Relaxed surfaces of Ba3Ta5O15 (P4/mbm)

Miller indices refer to the conventional cell with roughly a = 12.7 Å, c = 4.0 Å. A slab's termination, or an adsorbate's site, needn't be the most stable one. Unless it was free, the lattice is the bulk crystal's, which may come from another functional.

A (110) slab (6 Ba, 30 O and 10 Ta atoms), relaxed in RPBE:
46
Lattice="4.0345 0 0 0 18.1418 0 0 0 26.1762" pbc="T T F"
O 2.017 10.859 8.034
Ba 0 9.234 8.528
O 2.017 13.742 9.219
O 2.017 7.039 9.332
Ta 2.017 11.842 9.626
O 0 15.698 9.685
O 0 11.676 9.781
Ta 2.017 15.585 9.922
O 2.017 17.612 10.116
Ba 0 5.072 10.254
O 2.017 9.692 10.494
O 0 7.81 11.131
Ta 2.017 7.845 11.107
O 0 1.032 11.241
Ta 2.017 1.041 11.266
O 2.017 3.014 11.397
O 2.017 5.78 11.734
O 2.017 12.162 11.731
O 2.017 15.202 11.744
O 2.017 0.314 13.088
O 0 4.269 13.088
Ta 2.017 4.336 13.088
O 2.017 8.438 13.088
Ba 0 10.361 13.088
Ta 2.017 13.46 13.088
O 0 13.684 13.088
Ba 0 16.566 13.088
O 2.017 5.78 14.442
O 2.017 12.162 14.446
O 2.017 15.202 14.432
O 2.017 3.014 14.779
O 0 1.032 14.935
Ta 2.017 1.041 14.91
O 0 7.81 15.045
Ta 2.017 7.845 15.07
O 2.017 9.692 15.683
Ba 0 5.072 15.922
O 2.017 17.612 16.06
Ta 2.017 15.585 16.254
O 0 11.676 16.395
Ta 2.017 11.842 16.55
O 0 15.698 16.491
O 2.017 7.039 16.844
O 2.017 13.742 16.957
Ba 0 9.234 17.648
O 2.017 10.859 18.142

A (110) slab with H added as an adsorbate (12 Ba, 1 H, 60 O and 20 Ta atoms), relaxed in RPBE with the first 62 atoms held:
93
Lattice="8.0689 0 0 0 18.1418 0 0 0 26.1762" pbc="T T F"
O 2.017 10.859 6.784
O 6.052 10.859 6.784
Ba 0 9.234 7.278
Ba 4.034 9.234 7.278
O 2.017 13.742 7.969
O 6.052 13.742 7.969
O 2.017 7.039 8.082
O 6.052 7.039 8.082
Ta 2.017 11.842 8.376
Ta 6.052 11.842 8.376
O 0 15.698 8.435
O 4.034 15.698 8.435
O 0 11.676 8.531
O 4.034 11.676 8.531
Ta 2.017 15.585 8.672
Ta 6.052 15.585 8.672
O 2.017 17.612 8.866
O 6.052 17.612 8.866
Ba 0 5.072 9.004
Ba 4.034 5.072 9.004
O 2.017 9.692 9.244
O 6.052 9.692 9.244
O 0 7.81 9.881
Ta 2.017 7.845 9.857
O 4.034 7.81 9.881
Ta 6.052 7.845 9.857
O 0 1.032 9.991
Ta 2.017 1.041 10.016
O 4.034 1.032 9.991
Ta 6.052 1.041 10.016
O 2.017 3.014 10.147
O 6.052 3.014 10.147
O 2.017 5.78 10.484
O 6.052 5.78 10.484
O 2.017 12.162 10.481
O 6.052 12.162 10.481
O 2.017 15.202 10.494
O 6.052 15.202 10.494
O 2.017 0.314 11.838
O 6.052 0.314 11.838
O 0 4.269 11.838
Ta 2.017 4.336 11.838
O 4.034 4.269 11.838
Ta 6.052 4.336 11.838
O 2.017 8.438 11.838
O 6.052 8.438 11.838
Ba 0 10.361 11.838
Ba 4.034 10.361 11.838
Ta 2.017 13.46 11.838
Ta 6.052 13.46 11.838
O 0 13.684 11.838
O 4.034 13.684 11.838
Ba 0 16.566 11.838
Ba 4.034 16.566 11.838
O 2.017 5.78 13.192
O 6.052 5.78 13.192
O 2.017 12.162 13.196
O 6.052 12.162 13.196
O 2.017 15.202 13.182
O 6.052 15.202 13.182
O 2.017 3.014 13.529
O 6.052 3.014 13.529
Ta 6.046 1.026 13.673
O 0.006 1.036 13.814
O 4.055 1.041 13.815
O 0.005 7.78 13.799
Ta 2.024 7.818 13.823
O 4.039 7.784 13.795
Ta 6.059 7.813 13.825
Ta 2.011 1.113 13.972
O 2.026 9.663 14.427
O 6.064 9.666 14.429
Ba 0.024 4.948 14.642
Ba 4.015 4.963 14.649
O 2.057 17.456 14.831
O 6.079 17.544 14.775
Ta 1.939 15.531 15.013
Ta 5.984 15.544 15.01
O 0.014 11.598 15.119
O 4.049 11.596 15.117
Ta 2.057 11.8 15.307
Ta 6.091 11.797 15.3
O 0.027 15.609 15.28
O 4.088 15.61 15.283
O 2.024 7.03 15.605
O 6.048 7.039 15.61
H 2.004 1.789 15.685
O 2.056 13.669 15.747
O 6.085 13.685 15.706
Ba 0.019 9.177 16.392
Ba 4.056 9.175 16.391
O 2.033 10.816 16.896
O 6.067 10.83 16.897

A (110) slab with OH added as an adsorbate (12 Ba, 1 H, 61 O and 20 Ta atoms), relaxed in RPBE with the first 62 atoms held:
94
Lattice="8.0689 0 0 0 18.1418 0 0 0 26.1762" pbc="T T F"
O 2.017 10.859 6.784
O 6.052 10.859 6.784
Ba 0 9.234 7.278
Ba 4.034 9.234 7.278
O 2.017 13.742 7.969
O 6.052 13.742 7.969
O 2.017 7.039 8.082
O 6.052 7.039 8.082
Ta 2.017 11.842 8.376
Ta 6.052 11.842 8.376
O 0 15.698 8.435
O 4.034 15.698 8.435
O 0 11.676 8.531
O 4.034 11.676 8.531
Ta 2.017 15.585 8.672
Ta 6.052 15.585 8.672
O 2.017 17.612 8.866
O 6.052 17.612 8.866
Ba 0 5.072 9.004
Ba 4.034 5.072 9.004
O 2.017 9.692 9.244
O 6.052 9.692 9.244
O 0 7.81 9.881
Ta 2.017 7.845 9.857
O 4.034 7.81 9.881
Ta 6.052 7.845 9.857
O 0 1.032 9.991
Ta 2.017 1.041 10.016
O 4.034 1.032 9.991
Ta 6.052 1.041 10.016
O 2.017 3.014 10.147
O 6.052 3.014 10.147
O 2.017 5.78 10.484
O 6.052 5.78 10.484
O 2.017 12.162 10.481
O 6.052 12.162 10.481
O 2.017 15.202 10.494
O 6.052 15.202 10.494
O 2.017 0.314 11.838
O 6.052 0.314 11.838
O 0 4.269 11.838
Ta 2.017 4.336 11.838
O 4.034 4.269 11.838
Ta 6.052 4.336 11.838
O 2.017 8.438 11.838
O 6.052 8.438 11.838
Ba 0 10.361 11.838
Ba 4.034 10.361 11.838
Ta 2.017 13.46 11.838
Ta 6.052 13.46 11.838
O 0 13.684 11.838
O 4.034 13.684 11.838
Ba 0 16.566 11.838
Ba 4.034 16.566 11.838
O 2.017 5.78 13.192
O 6.052 5.78 13.192
O 2.017 12.162 13.196
O 6.052 12.162 13.196
O 2.017 15.202 13.182
O 6.052 15.202 13.182
O 2.017 3.014 13.529
O 6.052 3.014 13.529
Ta 6.035 1.022 13.658
O 8.049 1.017 13.748
O 4.034 1.016 13.754
Ta 2.009 7.817 13.823
O 4.029 7.781 13.798
Ta 6.044 7.809 13.826
O 8.064 7.784 13.797
Ta 1.998 1.113 13.945
O 2.008 9.666 14.427
O 6.039 9.667 14.43
Ba 0.024 4.939 14.654
Ba 4.007 4.946 14.655
O 1.983 17.46 14.828
O 6.03 17.557 14.78
Ta 2.087 15.522 15.012
Ta 6.113 15.543 15.011
O 4.022 11.6 15.122
O 8.056 11.597 15.12
Ta 1.974 11.789 15.306
Ta 6.009 11.791 15.299
O 4.01 15.616 15.284
O 8.02 15.618 15.287
O 2.015 7.034 15.606
O 6.05 7.041 15.613
O 1.982 13.667 15.741
O 6.021 13.687 15.698
O 1.999 1.902 15.826
Ba 4.015 9.17 16.391
Ba 8.045 9.169 16.391
H 1.99 1.191 16.487
O 2.001 10.811 16.898
O 6.037 10.828 16.899

A (110) slab (12 Ba, 60 O and 20 Ta atoms), relaxed in RPBE with the first 62 atoms held:
92
Lattice="8.0689 0 0 0 18.1418 0 0 0 26.1762" pbc="T T F"
O 2.017 10.859 6.784
O 6.052 10.859 6.784
Ba 0 9.234 7.278
Ba 4.034 9.234 7.278
O 2.017 13.742 7.969
O 6.052 13.742 7.969
O 2.017 7.039 8.082
O 6.052 7.039 8.082
Ta 2.017 11.842 8.376
Ta 6.052 11.842 8.376
O 0 15.698 8.435
O 4.034 15.698 8.435
O 0 11.676 8.531
O 4.034 11.676 8.531
Ta 2.017 15.585 8.672
Ta 6.052 15.585 8.672
O 2.017 17.612 8.866
O 6.052 17.612 8.866
Ba 0 5.072 9.004
Ba 4.034 5.072 9.004
O 2.017 9.692 9.244
O 6.052 9.692 9.244
O 0 7.81 9.881
Ta 2.017 7.845 9.857
O 4.034 7.81 9.881
Ta 6.052 7.845 9.857
O 0 1.032 9.991
Ta 2.017 1.041 10.016
O 4.034 1.032 9.991
Ta 6.052 1.041 10.016
O 2.017 3.014 10.147
O 6.052 3.014 10.147
O 2.017 5.78 10.484
O 6.052 5.78 10.484
O 2.017 12.162 10.481
O 6.052 12.162 10.481
O 2.017 15.202 10.494
O 6.052 15.202 10.494
O 2.017 0.314 11.838
O 6.052 0.314 11.838
O 0 4.269 11.838
Ta 2.017 4.336 11.838
O 4.034 4.269 11.838
Ta 6.052 4.336 11.838
O 2.017 8.438 11.838
O 6.052 8.438 11.838
Ba 0 10.361 11.838
Ba 4.034 10.361 11.838
Ta 2.017 13.46 11.838
Ta 6.052 13.46 11.838
O 0 13.684 11.838
O 4.034 13.684 11.838
Ba 0 16.566 11.838
Ba 4.034 16.566 11.838
O 2.017 5.78 13.192
O 6.052 5.78 13.192
O 2.017 12.162 13.196
O 6.052 12.162 13.196
O 2.017 15.202 13.182
O 6.052 15.202 13.182
O 2.017 3.014 13.529
O 6.052 3.014 13.529
O 0.004 1.029 13.69
Ta 2.025 1.041 13.66
O 4.039 1.029 13.69
Ta 6.059 1.041 13.66
O 0.003 7.808 13.794
Ta 2.02 7.844 13.819
O 4.037 7.808 13.795
Ta 6.055 7.845 13.819
O 2.023 9.688 14.434
O 6.058 9.688 14.434
Ba 0.001 5.07 14.67
Ba 4.035 5.068 14.669
O 2.03 17.607 14.812
O 6.064 17.606 14.812
Ta 1.985 15.588 15.003
Ta 6.019 15.588 15.003
O 0.007 11.67 15.137
O 4.041 11.671 15.137
O 0.019 15.694 15.241
O 4.053 15.693 15.241
Ta 2.036 11.848 15.299
Ta 6.071 11.849 15.299
O 2.019 7.038 15.594
O 6.054 7.038 15.594
O 2.029 13.743 15.713
O 6.064 13.743 15.714
Ba 0.009 9.235 16.399
Ba 4.044 9.236 16.399
O 2.025 10.865 16.891
O 6.059 10.865 16.891

A (001) slab (18 Ba, 90 O and 30 Ta atoms), relaxed in r2SCAN with the first 46 atoms held:
138
Lattice="12.6367 0 0 0 12.6367 0 0 0 25.756" pbc="T T F"
Ba 0 0 11.882
O 6.318 0 11.882
O 10.004 0.984 11.882
Ba 4.18 2.139 11.882
O 0.984 2.633 11.882
O 7.303 3.685 11.882
Ba 10.498 4.18 11.882
O 3.685 5.334 11.882
O 0 6.318 11.882
Ba 6.318 6.318 11.882
O 8.951 7.303 11.882
Ba 2.139 8.457 11.882
O 5.334 8.951 11.882
O 11.652 10.004 11.882
Ba 8.457 10.498 11.882
O 2.633 11.652 11.882
Ta 6.318 0 13.874
O 4.343 0.085 13.874
O 1.776 0.863 13.874
Ta 9.944 0.968 13.874
O 11.774 1.776 13.874
O 6.233 1.975 13.874
Ta 0.968 2.693 13.874
O 9.082 2.763 13.874
O 2.763 3.555 13.874
Ta 7.286 3.625 13.874
O 12.552 4.343 13.874
O 5.456 4.542 13.874
Ta 3.625 5.351 13.874
O 8.094 5.456 13.874
O 10.661 6.233 13.874
Ta 0 6.318 13.874
O 1.975 6.403 13.874
O 4.542 7.181 13.874
Ta 9.011 7.286 13.874
O 7.181 8.094 13.874
O 0.085 8.294 13.874
Ta 5.351 9.011 13.874
O 9.873 9.082 13.874
O 3.555 9.873 13.874
Ta 11.669 9.944 13.874
O 6.403 10.661 13.874
O 0.863 10.861 13.874
Ta 2.693 11.669 13.874
O 10.861 11.774 13.874
O 8.294 12.552 13.874
Ba 0 0 7.792
O 6.318 0 7.826
O 0 6.318 7.826
Ba 6.318 6.318 7.792
O 10.194 1.173 7.959
Ba 3.992 2.326 7.978
O 1.173 2.443 7.959
O 7.491 3.875 7.959
Ba 10.311 3.992 7.978
O 3.875 5.146 7.959
O 8.761 7.491 7.959
Ba 2.326 8.644 7.978
O 5.146 8.761 7.959
O 11.464 10.194 7.959
Ba 8.644 10.311 7.978
O 2.443 11.464 7.959
Ta 6.318 0 9.614
Ta 0 6.318 9.614
O 4.333 0.096 9.806
Ta 9.946 0.944 9.795
O 6.223 1.985 9.806
Ta 0.944 2.691 9.795
Ta 7.262 3.628 9.795
O 12.541 4.333 9.806
Ta 3.628 5.375 9.795
O 10.652 6.223 9.806
O 1.985 6.414 9.806
Ta 9.009 7.262 9.795
O 0.096 8.303 9.806
Ta 5.375 9.009 9.795
Ta 11.693 9.946 9.795
O 6.414 10.652 9.806
Ta 2.691 11.693 9.795
O 8.303 12.541 9.806
O 1.774 0.808 9.938
O 11.828 1.774 9.938
O 9.113 2.795 9.945
O 2.795 3.524 9.945
O 5.51 4.544 9.938
O 8.092 5.51 9.938
O 4.544 7.127 9.938
O 7.127 8.092 9.938
O 9.842 9.113 9.945
O 3.524 9.842 9.945
O 0.808 10.863 9.938
O 10.863 11.828 9.938
Ba 0 0 15.887
O 9.989 0.961 15.921
O 0.961 2.648 15.921
O 7.28 3.67 15.921
O 3.67 5.357 15.921
Ba 6.318 6.318 15.887
O 8.966 7.28 15.921
O 5.357 8.966 15.921
O 11.675 9.989 15.921
O 2.648 11.675 15.921
O 6.318 0 15.976
Ba 4.098 2.22 16.005
Ba 10.417 4.098 16.005
O 0 6.318 15.976
Ba 2.22 8.538 16.005
Ba 8.538 10.417 16.005
Ta 6.318 0 17.805
Ta 9.96 0.946 17.798
Ta 0.946 2.677 17.798
Ta 7.264 3.642 17.798
Ta 3.642 5.372 17.798
Ta 0 6.318 17.805
Ta 8.995 7.264 17.798
Ta 5.372 8.995 17.798
Ta 11.691 9.96 17.798
Ta 2.677 11.691 17.798
O 1.79 0.91 17.941
O 11.726 1.79 17.941
O 8.986 2.668 17.926
O 2.668 3.651 17.926
O 5.408 4.529 17.941
O 8.108 5.408 17.941
O 4.529 7.229 17.941
O 7.229 8.108 17.941
O 9.969 8.986 17.926
O 3.651 9.969 17.926
O 0.91 10.847 17.941
O 10.847 11.726 17.941
O 4.383 0 18.137
O 8.254 0 18.137
O 6.318 1.936 18.137
O 0 4.383 18.137
O 1.936 6.318 18.137
O 10.701 6.318 18.137
O 0 8.254 18.137
O 6.318 10.701 18.137

A (101) slab (18 Ba, 90 O and 30 Ta atoms), relaxed in r2SCAN:
138
Lattice="12.6367 0 0 0 13.2494 0 0 0 28.5752" pbc="T T F"
O 12.04 12.02 7.523
O 1.085 3.214 8.741
O 9.804 10.353 8.686
Ta 11.623 10.83 8.784
Ba 3.792 2.573 8.928
O 7.448 9.305 8.913
Ba 12.488 0.945 8.961
O 10.891 7.891 9.024
O 0.403 9.572 8.982
O 10.03 1.793 9.227
Ta 9.042 8.577 9.426
O 6.188 1.045 9.474
O 1.982 7.582 9.704
Ba 7.494 11.902 9.665
O 2.503 0.465 9.776
O 8.237 6.782 9.769
Ta 0.072 7.709 9.767
O 12.578 5.797 9.866
O 2.774 4.871 10.012
Ta 0.882 4.108 10.315
O 5.484 6.102 10.251
Ta 3.611 6.596 10.301
O 11.729 11.927 10.268
O 8.956 4.224 10.552
Ta 7.325 5.251 10.612
O 6.255 3.617 10.653
O 5.261 10.9 10.732
O 11.761 3.354 10.825
Ba 2.494 10.219 10.776
Ta 9.922 2.483 10.867
Ta 6.308 1.691 11.182
O 9.051 9.112 11.192
O 1.82 2.661 11.323
Ba 6.337 8.494 11.321
O 4.334 1.792 11.405
O 8.243 1.693 11.456
O 3.836 8.044 11.54
O 12.423 8.187 11.487
Ta 2.589 0.791 11.608
O 10.809 0.906 11.769
O 0.806 0.077 11.942
O 6.414 13.129 11.988
Ba 10.618 5.978 12.086
O 3.511 12.402 12.243
O 7.469 5.893 12.301
Ta 11.664 12.438 12.3
O 0.816 4.949 12.445
Ta 5.308 11.588 12.481
O 9.9 11.56 12.452
O 0.062 10.796 12.63
Ba 3.895 4.112 12.692
O 7.175 10.671 12.728
O 10.027 3.424 13.082
Ta 8.989 9.962 13.135
O 4.484 9.952 13.239
Ba 12.583 2.35 13.275
O 6.307 2.372 13.305
O 1.925 9.024 13.252
O 10.644 8.957 13.417
Ta 12.599 9.042 13.522
O 2.58 1.4 13.656
Ta 3.625 8.126 13.673
O 8.081 8.201 13.725
Ba 8.491 0.357 13.834
O 5.459 7.324 13.79
O 2.717 6.39 14.026
O 12.508 7.129 13.992
O 11.709 13.01 14.12
Ta 0.939 5.511 14.241
Ta 7.258 6.501 14.335
O 9.035 5.621 14.55
O 5.39 12.25 14.455
O 6.19 4.882 14.583
Ba 2.172 11.654 14.741
O 1.763 3.81 14.85
O 11.778 4.687 14.785
Ta 9.944 3.885 14.902
O 8.899 10.611 14.92
Ta 6.28 2.97 15.053
O 4.326 3.055 15.158
O 10.802 2.059 15.337
O 8.243 2.987 15.323
O 12.626 9.64 15.27
Ba 6.265 9.661 15.3
Ta 2.67 2.049 15.44
O 3.709 8.587 15.493
O 0.857 1.341 15.847
O 6.381 1.216 15.945
Ba 10.213 7.899 15.884
Ta 11.627 0.423 16.094
O 3.582 0.452 16.123
O 7.135 7.062 16.13
O 1.15 6.118 16.274
Ta 5.345 12.823 16.275
O 9.829 12.859 16.332
Ba 4.3 6.033 16.489
O 7.125 11.934 16.633
O 0.095 12.132 16.587
O 4.491 11.105 16.806
O 10.154 3.967 17.035
Ta 8.908 11.22 16.967
O 6.105 3.824 17.089
O 1.924 10.319 17.119
O 10.653 10.219 17.17
Ba 0.018 3.517 17.255
O 8.138 9.35 17.252
O 2.733 2.899 17.383
Ta 12.627 10.32 17.394
Ta 3.604 9.528 17.709
O 11.579 1.111 17.844
Ba 8.812 1.792 17.799
O 5.443 8.657 17.751
O 12.573 8.394 17.922
Ta 1.007 6.76 17.964
O 2.637 7.787 18.024
O 5.411 0.084 18.307
Ta 9.929 5.415 18.274
O 11.803 5.909 18.324
Ta 7.2 7.903 18.26
O 9.093 7.14 18.563
O 6.26 6.214 18.709
Ta 6.39 4.303 18.808
O 1.919 5.229 18.806
O 8.821 11.546 18.8
Ba 1.175 0.109 18.91
O 8.3 4.429 18.871
Ta 2.724 3.435 19.149
O 12.507 10.966 19.101
O 3.711 10.218 19.348
O 6.721 2.439 19.594
O 4.573 4.12 19.551
Ba 10.11 9.438 19.647
Ba 6.17 11.066 19.615
O 1.13 2.707 19.662
Ta 5.305 1.181 19.791
O 7.403 8.797 19.834
O 3.486 1.659 19.889
O 5.722 13.241 21.052

A (101) slab (30 Ba, 150 O and 50 Ta atoms), relaxed in r2SCAN:
230
Lattice="12.6367 0 0 0 13.2494 0 0 0 36.1717" pbc="T T F"
O 12.074 12.057 7.54
O 9.857 10.348 8.676
O 1.095 3.232 8.773
Ta 11.665 10.85 8.787
Ba 3.766 2.518 8.933
O 7.493 9.325 8.934
Ba 12.46 0.985 9.006
O 10.919 7.876 9.005
O 0.431 9.573 8.965
O 10.016 1.821 9.259
Ta 9.085 8.583 9.433
O 6.19 1.035 9.509
O 1.996 7.584 9.736
Ba 7.514 11.94 9.704
O 2.482 0.413 9.817
O 8.265 6.796 9.774
Ta 0.087 7.72 9.769
O 12.599 5.812 9.901
O 2.796 4.851 10.046
O 5.499 6.129 10.164
Ta 3.629 6.573 10.304
O 11.76 11.919 10.29
Ta 0.892 4.115 10.361
O 6.258 3.618 10.604
O 8.952 4.233 10.551
Ta 7.313 5.255 10.568
Ba 2.575 10.232 10.713
O 5.285 10.903 10.741
O 11.761 3.377 10.835
Ta 9.899 2.504 10.911
Ta 6.296 1.718 11.211
O 9.118 9.117 11.197
O 1.796 2.623 11.325
Ba 6.36 8.505 11.299
O 4.317 1.785 11.385
O 8.239 1.675 11.482
O 3.861 8.027 11.54
O 12.396 8.23 11.477
Ta 2.59 0.769 11.651
O 10.848 0.899 11.734
O 0.824 0.057 12.031
O 6.39 13.146 12.018
Ba 10.696 5.883 12.066
O 7.377 5.868 12.273
O 3.516 12.373 12.266
Ta 11.639 12.45 12.31
O 0.888 4.929 12.474
Ta 5.337 11.582 12.515
O 9.901 11.552 12.47
Ba 3.831 4.044 12.721
O 7.202 10.679 12.733
O 0.051 10.814 12.654
O 10.042 3.36 13.031
Ta 9.021 9.913 13.143
O 1.94 9.015 13.218
O 4.5 9.921 13.218
O 6.235 2.432 13.289
Ba 12.596 2.363 13.288
O 10.652 8.945 13.52
Ta 12.622 9.042 13.472
O 2.625 1.436 13.649
Ta 3.648 8.09 13.635
O 8.041 8.198 13.632
Ba 8.413 0.291 13.845
O 5.453 7.343 13.819
O 12.545 7.136 13.958
O 2.746 6.383 14.074
O 11.629 13.049 14.142
Ta 0.957 5.529 14.329
Ta 7.275 6.479 14.254
O 9.055 5.612 14.433
O 5.397 12.159 14.465
Ba 2.197 11.594 14.599
O 11.753 4.698 14.683
O 6.196 4.894 14.654
O 1.793 3.811 14.907
Ta 9.911 3.858 14.885
O 8.889 10.602 14.938
Ta 6.279 2.977 15.095
O 8.26 2.894 15.219
O 4.322 3.043 15.25
O 0.076 9.658 15.239
Ba 6.3 9.628 15.258
Ta 2.663 2.005 15.515
O 10.836 2.144 15.476
O 3.657 8.652 15.505
O 6.384 1.135 15.843
O 0.832 1.306 15.762
Ba 10.561 7.429 15.924
O 3.533 0.326 16.073
Ta 11.648 0.402 16.07
O 7.27 7.109 16.07
O 1 6.075 16.298
Ta 5.367 12.798 16.329
O 9.858 12.847 16.317
Ba 4.085 5.561 16.459
O 7.163 11.913 16.642
O 0.079 12.103 16.571
O 9.992 4.499 16.839
O 4.528 11.033 16.856
Ta 8.995 11.148 16.879
O 6.304 3.616 17.107
Ba 12.62 3.587 17.096
O 10.656 10.136 17.127
O 1.963 10.298 17.129
Ta 12.626 10.239 17.248
O 2.616 2.655 17.413
Ta 3.618 9.308 17.449
O 8.084 9.396 17.425
Ba 8.494 1.602 17.711
O 12.544 8.324 17.693
O 5.439 8.529 17.709
O 11.615 1.091 17.92
O 2.752 7.586 17.949
Ta 7.283 7.671 18.008
Ta 0.965 6.734 18.164
O 9.07 6.82 18.222
O 5.296 0.064 18.251
O 11.758 5.876 18.463
O 6.226 6.081 18.479
Ba 2.175 12.803 18.46
O 1.765 5.01 18.747
Ta 9.936 5.098 18.722
O 8.934 11.75 18.759
Ta 6.307 4.167 18.924
O 8.281 4.107 19.043
O 4.337 4.269 19.045
Ba 6.302 10.818 19.076
O 12.623 10.789 19.065
Ta 2.677 3.257 19.293
O 10.846 3.372 19.316
O 3.673 9.906 19.332
O 0.844 2.492 19.53
O 6.397 2.302 19.601
Ba 10.403 8.844 19.713
Ta 11.685 1.607 19.842
O 3.54 1.558 19.854
O 7.319 8.33 19.874
Ta 5.33 0.754 20.102
O 9.852 0.83 20.098
O 0.951 7.296 20.102
Ba 4.243 6.976 20.247
O 0.066 0.021 20.329
O 7.15 13.099 20.409
O 9.975 5.753 20.667
O 4.518 12.262 20.695
Ta 8.981 12.4 20.657
O 6.394 4.748 20.933
Ba 12.619 4.777 20.914
O 10.64 11.362 20.922
O 1.942 11.512 20.953
Ta 12.598 11.428 21.076
O 2.571 3.803 21.234
Ta 3.593 10.547 21.286
O 8.111 10.594 21.265
O 12.515 9.511 21.518
O 5.435 9.707 21.489
Ba 8.516 2.812 21.573
O 11.715 2.246 21.707
O 2.736 8.793 21.739
Ta 7.275 8.876 21.843
Ta 0.957 7.926 21.917
O 5.311 1.357 22.03
O 9.065 8.022 22.098
O 6.226 7.269 22.213
Ba 2.094 0.864 22.326
O 11.771 7.062 22.353
O 1.723 6.207 22.54
Ta 9.967 6.315 22.537
O 8.943 12.969 22.523
Ta 6.303 5.363 22.7
O 4.334 5.46 22.652
Ba 6.278 12.042 22.884
O 12.553 11.973 22.883
Ta 2.703 4.492 23.029
O 10.819 4.484 22.954
O 8.259 5.391 22.953
O 3.723 11.045 23.141
O 0.884 3.726 23.439
O 6.369 3.591 23.518
Ba 10.15 10.361 23.451
Ta 11.655 2.823 23.657
O 3.583 2.853 23.702
O 7.207 9.476 23.698
Ta 5.32 1.955 23.861
O 9.834 2.032 23.906
O 1.059 8.537 23.899
O 7.142 1.099 24.14
Ba 4.377 8.522 24.106
O 0.072 1.26 24.153
O 4.53 0.256 24.437
Ta 8.909 0.387 24.521
O 10.18 6.378 24.632
O 6.078 6.176 24.695
O 1.92 12.73 24.69
O 8.114 11.782 24.847
O 10.635 12.62 24.787
Ba 0.042 5.9 24.873
O 2.799 5.289 24.974
Ta 12.614 12.687 24.961
O 5.443 11.028 25.336
Ta 3.581 11.902 25.261
O 11.604 3.502 25.431
Ba 8.894 4.173 25.459
Ta 0.995 9.15 25.603
O 2.633 10.172 25.62
O 12.577 10.787 25.567
Ta 7.21 10.29 25.811
O 5.441 2.486 25.882
Ta 9.948 7.833 25.867
O 11.818 8.276 26.007
O 9.114 9.554 26.126
O 6.28 8.593 26.27
O 8.8 0.742 26.355
Ta 6.405 6.685 26.403
O 8.314 6.821 26.436
O 1.946 7.609 26.397
Ba 1.196 2.465 26.467
O 12.509 0.12 26.663
Ta 2.767 5.822 26.739
O 3.697 12.584 26.913
Ba 6.142 0.17 27.166
O 6.75 4.832 27.207
O 1.175 5.08 27.238
O 4.601 6.529 27.167
Ba 10.085 11.887 27.239
Ta 5.346 3.555 27.385
O 7.413 11.173 27.399
O 3.539 4.057 27.495
O 5.756 2.348 28.632

A (110) slab (12 Ba, 60 O and 20 Ta atoms), relaxed in r2SCAN with the first 54 atoms held:
92
Lattice="3.9824 0 0 0 17.871 0 0 0 34.9627" pbc="T T F"
O 1.991 0.56 13.014
O 0 4.468 13.014
Ta 1.991 4.468 13.014
O 1.991 8.376 13.014
Ba 0 10.378 13.014
O 0 13.403 13.014
Ta 1.991 13.403 13.014
Ba 0 16.428 13.014
O 1.991 11.947 14.35
O 1.991 14.86 14.35
O 1.991 3.131 14.47
O 1.991 5.804 14.47
O 0 1.166 14.924
Ta 1.991 1.22 14.893
Ta 1.991 7.716 14.893
O 0 7.77 14.924
O 1.991 9.581 15.616
O 1.991 17.225 15.616
Ba 0 4.468 16.038
O 0 11.493 16.316
Ta 1.991 11.524 16.261
O 0 15.313 16.316
Ta 1.991 15.283 16.261
O 1.991 1.866 16.836
O 1.991 7.07 16.836
O 1.991 13.403 16.922
Ba 0 0 17.481
Ba 0 8.936 17.481
O 1.991 4.468 18.041
O 1.991 10.801 18.127
O 1.991 16.005 18.127
O 0 2.558 18.647
O 0 6.378 18.647
Ta 1.991 2.588 18.701
Ta 1.991 6.347 18.701
Ba 0 13.403 18.924
O 1.991 0.646 19.347
O 1.991 8.29 19.347
O 0 10.101 20.039
O 0 16.705 20.039
Ta 1.991 10.155 20.07
Ta 1.991 16.651 20.07
O 1.991 12.067 20.492
O 1.991 14.74 20.492
O 1.991 3.011 20.612
O 1.991 5.925 20.612
Ba 0 1.443 21.949
O 0 4.468 21.949
Ta 1.991 4.468 21.949
Ba 0 7.493 21.949
O 1.991 9.495 21.949
O 0 13.403 21.949
Ta 1.991 13.403 21.949
O 1.991 17.311 21.949
O 1.991 10.836 8.049
Ba 0 9.253 8.5
O 1.991 13.727 9.185
O 1.991 7.069 9.285
Ta 1.991 11.84 9.624
O 0 11.652 9.748
O 0 15.632 9.82
Ta 1.991 15.51 9.944
O 1.991 17.514 10.139
Ba 0 5.147 10.229
O 1.991 9.706 10.451
Ta 1.991 7.888 11.036
O 0 7.855 11.051
O 0 1.241 11.182
Ta 1.991 1.231 11.241
O 1.991 3.2 11.313
O 1.991 12.07 11.636
O 1.991 5.913 11.684
O 1.991 15.07 11.743
O 1.991 6.134 23.22
O 1.991 3.135 23.327
O 1.991 14.848 23.279
O 1.991 12.135 23.65
Ta 1.991 10.167 23.721
O 0 10.176 23.781
O 0 16.791 23.911
Ta 1.991 16.824 23.927
O 1.991 0.771 24.512
Ba 0 14.083 24.734
O 1.991 8.579 24.824
Ta 1.991 6.575 25.019
O 0 6.696 25.142
O 0 2.716 25.215
Ta 1.991 2.904 25.339
O 1.991 16.005 25.677
O 1.991 4.792 25.777
Ba 0 0.318 26.463
O 1.991 1.901 26.914
